Relaxed structures: F-43m AlSb(110) on Fm-3m NaBr(100)

2 cells of AlSb(110) on 3 of NaBr(100), with [1-10] along [011]; the film is strained by +1.3% and −4.5% in the plane and +0.5% along its normal. The learned potential PET-MAD placed the film on the substrate, for up to three pairs of terminations. DFT then relaxed up to 6 Å on each side of the interface, with the rest of the substrate held and the rest of the film rigid, and the same atoms of each slab alone.

The interface (22 Al, 21 Br, 21 Na and 22 Sb atoms), relaxed in r2SCAN+rVV10:
86
Lattice="4.165 0 0 0 12.4949 0 0 0 57.6" pbc="T T F"
Br 2.084 2.077 7.19
Br 2.084 6.242 7.19
Br 2.084 10.407 7.19
Na 0.003 4.162 7.319
Na 0.003 8.327 7.319
Na 0.003 12.492 7.319
Na 2.091 2.085 10.181
Br 0 4.162 10.218
Na 2.091 6.25 10.181
Br 0 8.327 10.218
Na 2.091 10.415 10.181
Br 0 12.492 10.218
Na 0 0 13.15
Br 2.083 2.083 13.15
Na 0 4.165 13.15
Br 2.083 6.247 13.15
Na 0 8.33 13.15
Br 2.083 10.412 13.15
Br 0 0 16.096
Na 2.083 2.083 16.096
Br 0 4.165 16.096
Na 2.083 6.247 16.096
Br 0 8.33 16.096
Na 2.083 10.412 16.096
Na 0 0 19.041
Br 2.083 2.083 19.041
Na 0 4.165 19.041
Br 2.083 6.247 19.041
Na 0 8.33 19.041
Br 2.083 10.412 19.041
Na 2.085 2.078 21.947
Br 0.003 4.168 21.902
Na 2.085 10.433 21.938
Na 2.085 6.221 22.001
Br 0.003 8.401 22.1
Br 0.002 12.419 22.101
Br 2.088 2.136 24.746
Na 0.006 4.149 24.878
Br 2.088 6.167 24.859
Na 0.006 8.139 25.056
Na 0.005 0.209 25.271
Br 2.088 10.604 25.942
Sb 0.005 1.86 28.067
Sb 0.005 8.019 28.122
Al 2.088 9.578 28.344
Al 2.088 3.182 28.866
Al 0.006 0.487 30.381
Al 0.006 6.784 30.424
Sb 2.089 11.363 30.351
Sb 2.088 5.171 30.544
Sb 0.006 1.964 32.614
Sb 0.006 8.264 32.637
Al 2.089 9.883 32.595
Al 2.089 3.577 32.675
Al 0.008 0.486 34.822
Sb 2.088 5.122 34.822
Al 0.008 6.734 34.822
Sb 2.088 11.37 34.822
Sb 0.005 1.999 37.013
Al 2.091 3.61 37.014
Sb 0.005 8.246 37.013
Al 2.091 9.858 37.014
Al 0.008 0.486 39.205
Sb 2.088 5.122 39.205
Al 0.008 6.734 39.205
Sb 2.088 11.37 39.205
Sb 0.005 1.999 41.397
Al 2.091 3.61 41.397
Sb 0.005 8.246 41.397
Al 2.091 9.858 41.397
Al 0.008 0.486 43.589
Sb 2.088 5.122 43.588
Al 0.008 6.734 43.589
Sb 2.088 11.37 43.588
Sb 0.01 1.969 45.803
Al 2.093 3.588 45.752
Sb 0.01 8.216 45.803
Al 2.093 9.835 45.752
Sb 2.093 5.134 47.917
Sb 2.093 11.382 47.917
Al 0.013 0.517 48.071
Al 0.013 6.764 48.071
Al 2.088 3.1 49.575
Al 2.088 9.348 49.575
Sb 0.005 1.791 50.423
Sb 0.005 8.039 50.423

The strained slab of F-43m AlSb(110) alone (22 Al and 22 Sb atoms), relaxed in r2SCAN+rVV10:
44
Lattice="4.165 0 0 0 12.4949 0 0 0 35.84" pbc="T T F"
Sb 0.006 1.776 6.69
Sb 0.006 8.022 6.69
Al 2.088 3.097 7.532
Al 2.088 9.343 7.532
Al 0.007 0.505 9.051
Al 0.007 6.753 9.051
Sb 2.09 5.131 9.195
Sb 2.09 11.378 9.194
Sb 0.007 1.959 11.317
Sb 0.008 8.207 11.317
Al 2.09 3.58 11.37
Al 2.09 9.828 11.37
Al 0.008 0.473 13.536
Sb 2.087 5.109 13.535
Al 0.008 6.721 13.536
Sb 2.087 11.356 13.535
Sb 0.005 1.985 15.727
Al 2.09 3.597 15.727
Sb 0.005 8.233 15.727
Al 2.09 9.844 15.727
Al 0.008 0.473 17.919
Sb 2.087 5.109 17.919
Al 0.008 6.721 17.919
Sb 2.087 11.356 17.919
Sb 0.005 1.985 20.11
Al 2.09 3.597 20.111
Sb 0.005 8.233 20.11
Al 2.09 9.844 20.111
Al 0.008 0.473 22.302
Sb 2.087 5.109 22.302
Al 0.008 6.721 22.302
Sb 2.087 11.356 22.302
Sb 0.01 1.955 24.517
Al 2.093 3.575 24.466
Sb 0.01 8.203 24.517
Al 2.093 9.822 24.466
Sb 2.092 5.121 26.631
Sb 2.092 11.368 26.631
Al 0.012 0.503 26.785
Al 0.012 6.751 26.785
Al 2.087 3.087 28.288
Al 2.087 9.334 28.288
Sb 0.005 1.778 29.137
Sb 0.005 8.025 29.137
